Relaxed structures from a DFT study of the aqueous equilibrium [Sc(HO2)2(H2O)4]⁺ + HO2⁻ ⇌ [Sc(HO2)3(H2O)3] + H2O; ligand, in any protonation state: peroxide

They can include metastable forms and fragments. Learned potentials proposed many of the starting structures.

A dissolved species (9 H, 9 O and 1 Sc atoms, singlet), relaxed in B3LYP-D4 in a continuum of water:
19
pbc="F F F"
Sc 0.5 0.228 0.018
O 2.272 -0.073 1.417
O 2.341 -0.669 0.08
O 1.052 2.202 -0.238
O 1.286 1.648 -1.576
O -0.522 -1.308 1.038
O -0.383 -2.624 0.421
O -0.375 1.189 1.903
O -1.497 0.895 -0.914
O 0.28 -1.21 -1.715
H 2.118 -0.835 2.006
H 0.57 2.028 -2.118
H -1.285 -2.982 0.482
H -0.873 0.576 2.47
H -0.971 1.94 1.75
H -1.843 1.747 -0.603
H -2.233 0.269 -0.822
H -0.035 -2.006 -1.222
H -0.401 -1.012 -2.375

A dissolved species (7 H, 8 O and 1 Sc atoms, singlet), relaxed in B3LYP-D4 in a continuum of water:
16
pbc="F F F"
Sc -0.066 0.365 -0.479
O 0.104 2.5 0.18
O 0.261 2.214 -1.255
O 0.296 -0.543 -2.266
O 0.035 -1.681 -1.369
O -2.117 0.406 -0.465
O -2.802 -0.299 0.604
O 2.06 0.125 0.185
O -0.365 -0.379 1.608
H 1.005 2.736 0.472
H 0.908 -2.104 -1.265
H -3.102 -1.118 0.172
H 2.748 0.054 -0.497
H 2.299 -0.515 0.874
H -1.336 -0.567 1.596
H 0.073 -1.192 1.905

A dissolved species (11 H, 10 O and 1 Sc atoms, singlet), relaxed in B3LYP-D4 in a continuum of water:
22
pbc="F F F"
Sc -0.149 -0.148 -0.067
O -1.535 0.353 1.446
O -1.387 -0.248 2.761
O -1.199 -1.484 -1.251
O -1.434 -1.087 -2.632
O 1.85 -0.766 -0.311
O 2.498 -1.378 0.84
O 0.945 1.621 0.839
O -1.618 1.46 -0.85
O 0.568 0.585 -2.132
O -0.038 -1.917 1.281
H 1.766 1.938 0.429
H -1.237 2.197 -1.353
H -0.045 0.058 -2.698
H 0.931 -1.999 1.443
H 2.799 -0.614 1.362
H -1.236 -1.905 -3.12
H -0.824 0.39 3.236
H -0.444 -1.581 2.115
H -2.118 1.864 -0.121
H 0.449 2.413 1.101
H 1.46 0.249 -2.319

A dissolved species (5 H, 7 O and 1 Sc atoms, singlet), relaxed in B3LYP-D4 in a continuum of water:
13
pbc="F F F"
Sc -0.257 0.504 -0.148
O 0.999 2.059 0.157
O 1.674 0.96 0.866
O -0.744 0.435 -2.112
O 0.653 -0.032 -2.119
O -1.469 0.914 1.685
O -2.127 1.082 0.378
O -0.13 -1.597 0.479
H 2.459 0.771 0.318
H 0.582 -0.981 -2.337
H -1.887 0.116 2.058
H -0.436 -2.3 -0.119
H 0.683 -1.931 0.894

A dissolved species (11 H, 10 O and 1 Sc atoms, singlet), relaxed in B3LYP-D4 in a continuum of water:
22
pbc="F F F"
Sc -0.068 -0.176 -0.221
O 2.561 -1.327 -1.253
O 2.019 -0.54 -0.15
O -0.365 -1.871 -1.327
O 0.21 -0.962 -2.327
O -1.574 0.33 2.382
O -1.754 0.387 0.936
O -0.149 -1.783 1.445
O 0.495 1.829 -1.146
O 0.834 1.059 1.551
O -1.904 0.591 -1.583
H 3.281 -0.764 -1.585
H 1.177 -1.185 -2.271
H -2.354 0.804 2.718
H -0.613 -1.398 2.213
H 0.716 -2.073 1.774
H -0.258 2.252 -1.589
H 0.828 2.477 -0.505
H 1.64 0.699 1.951
H 0.134 0.992 2.236
H -2.672 0.719 -1.002
H -2.185 -0.061 -2.245

A dissolved species (9 H, 9 O and 1 Sc atoms, singlet), relaxed in B3LYP-D4 in a continuum of water:
19
pbc="F F F"
Sc -0.746 0.353 0.175
O -2.219 -0.109 1.512
O -2.501 -0.992 0.376
O 1.35 1.309 -0.51
O 2.458 0.524 -0.022
O 0.683 -1.187 0.705
O 0.715 -2.337 -0.188
O -1.52 1.919 -0.735
O 0.05 1.379 1.992
O -0.56 -0.695 -1.802
H -0.125 0.953 2.846
H -1.247 2.348 -1.557
H 0.002 -1.474 -1.575
H 1.665 -2.53 -0.266
H 1.94 -0.281 0.321
H -2.257 -1.881 0.696
H -0.104 -0.223 -2.516
H 1.442 1.247 -1.479
H 0.973 1.679 2.027

A dissolved species (13 H, 11 O and 1 Sc atoms, singlet), relaxed in B3LYP-D4 in a continuum of water:
25
pbc="F F F"
Sc -0.209 -0.02 -0.04
O -0.974 2.257 1.716
O -1.461 1.57 0.521
O 0.623 -1.115 -1.657
O 0.274 -0.661 -2.998
O 2.193 0.704 1.811
O 1.323 1.25 0.786
O -1.859 0.139 -1.652
O -1.606 -1.838 0.206
O 1.294 -1.571 0.795
O -0.693 -0.354 2.258
O 0.534 1.701 -1.62
H 0.005 2.212 1.563
H 0.403 -1.458 -3.538
H 1.73 0.916 2.641
H -1.363 -0.112 -2.464
H -2.163 1.049 -1.798
H -1.379 -2.442 0.93
H -1.693 -2.395 -0.583
H 1.89 -0.974 1.308
H 1.832 -1.932 0.073
H -0.869 0.571 2.536
H 0.016 -0.674 2.836
H 0.78 1.222 -2.431
H 1.373 1.954 -1.2

A dissolved species with 12 outer waters (33 H, 21 O and 1 Sc atoms, singlet), relaxed in B3LYP-D4 in a continuum of water:
55
pbc="F F F"
Sc 1.156 1.146 0.164
O 2.611 0.72 1.832
O 3.042 0.405 0.472
O 1.664 3.162 0.078
O 2.148 2.659 -1.207
O 0.004 -0.59 0.77
O 0.647 -1.841 0.407
O -0.002 1.97 1.954
O -0.766 1.85 -0.923
O 1.318 -0.158 -1.649
H 2.432 -0.184 2.247
H 1.51 3 -1.888
H -0.081 -2.517 0.528
H -0.534 1.332 2.485
H -0.571 2.736 1.769
H -1.084 2.675 -0.488
H -1.488 1.182 -0.862
H 1.075 -1.05 -1.333
H 0.821 0.004 -2.499
O 2.069 -1.683 2.764
H 2.895 -2.221 2.732
H 1.578 -1.925 1.945
O 4.459 -3.036 2.407
H 4.446 -2.723 1.466
H 4.38 -4 2.356
O 0.264 3.062 -3.126
H -0.335 2.679 -2.444
H -0.139 3.9 -3.399
O -3.734 0.232 1.823
H -2.929 0.081 2.374
H -3.953 1.168 1.951
O -0.783 4.251 0.348
H 0.172 4.08 0.139
H -1.01 5.098 -0.063
O 0.05 0.342 -3.966
H 0.112 1.317 -3.949
H -0.897 0.145 -3.761
O -1.29 -0.217 2.998
H -0.752 -0.568 2.227
H -0.984 -0.676 3.793
O -2.337 -0.352 -0.47
H -2.935 -0.086 0.272
H -1.461 -0.544 -0.021
O -2.528 -0.316 -3.253
H -3.188 0.344 -3.514
H -2.523 -0.296 -2.27
O -1.194 -3.735 0.753
H -1.987 -3.518 0.2
H -1.518 -3.75 1.667
O 4.236 -1.93 -0.08
H 3.596 -2.432 -0.607
H 3.759 -1.09 0.164
O -3.278 -2.925 -0.806
H -2.989 -1.98 -0.78
H -3.176 -3.195 -1.731

A dissolved species with 12 outer waters (29 H, 19 O and 1 Sc atoms, singlet), relaxed in B3LYP-D4 in a continuum of water:
49
pbc="F F F"
Sc 0.445 1.814 -0.628
O 1.883 3.182 -1.078
O 2.527 2.326 -0.071
O -0.237 1.093 -2.411
O 1.044 0.396 -2.246
O -0.453 3.03 0.979
O -1.287 2.811 -0.208
O 0.36 0.045 0.649
H 3.159 1.778 -0.625
H 0.817 -0.539 -1.953
H -0.871 2.498 1.735
H 0.616 -0.794 0.199
H 0.773 0.077 1.551
O -2.287 -0.477 1.575
H -1.399 -0.372 1.172
H -2.869 0.072 0.997
O 3.9 0.879 -1.826
H 3.076 0.617 -2.278
H 4.276 0.05 -1.491
O -2.355 -3.217 1.075
H -1.406 -3.408 1.251
H -2.444 -2.262 1.299
O 0.43 -3.573 1.293
H 0.812 -3.089 2.041
H 0.625 -3.018 0.51
O -1.853 -2.794 -1.644
H -2.133 -2.979 -0.717
H -2.219 -1.897 -1.853
O 0.655 -1.993 -1.139
H 1.34 -2.569 -1.56
H -0.244 -2.354 -1.388
O -1.289 1.669 3.061
H -1.787 0.907 2.688
H -0.414 1.282 3.278
O 1.25 0.389 3.158
H 1.381 -0.379 3.737
H 2.06 0.916 3.245
O -2.626 -0.25 -2.301
H -1.732 0.166 -2.369
H -3.058 0.25 -1.574
O -3.501 1.293 -0.122
H -4.307 1.809 0.026
H -2.741 1.932 -0.07
O 2.59 -3.542 -2.287
H 3.353 -3.674 -1.701
H 2.963 -3.133 -3.084
O 1.185 5.404 0.402
H 1.523 4.68 -0.177
H 0.471 4.951 0.883
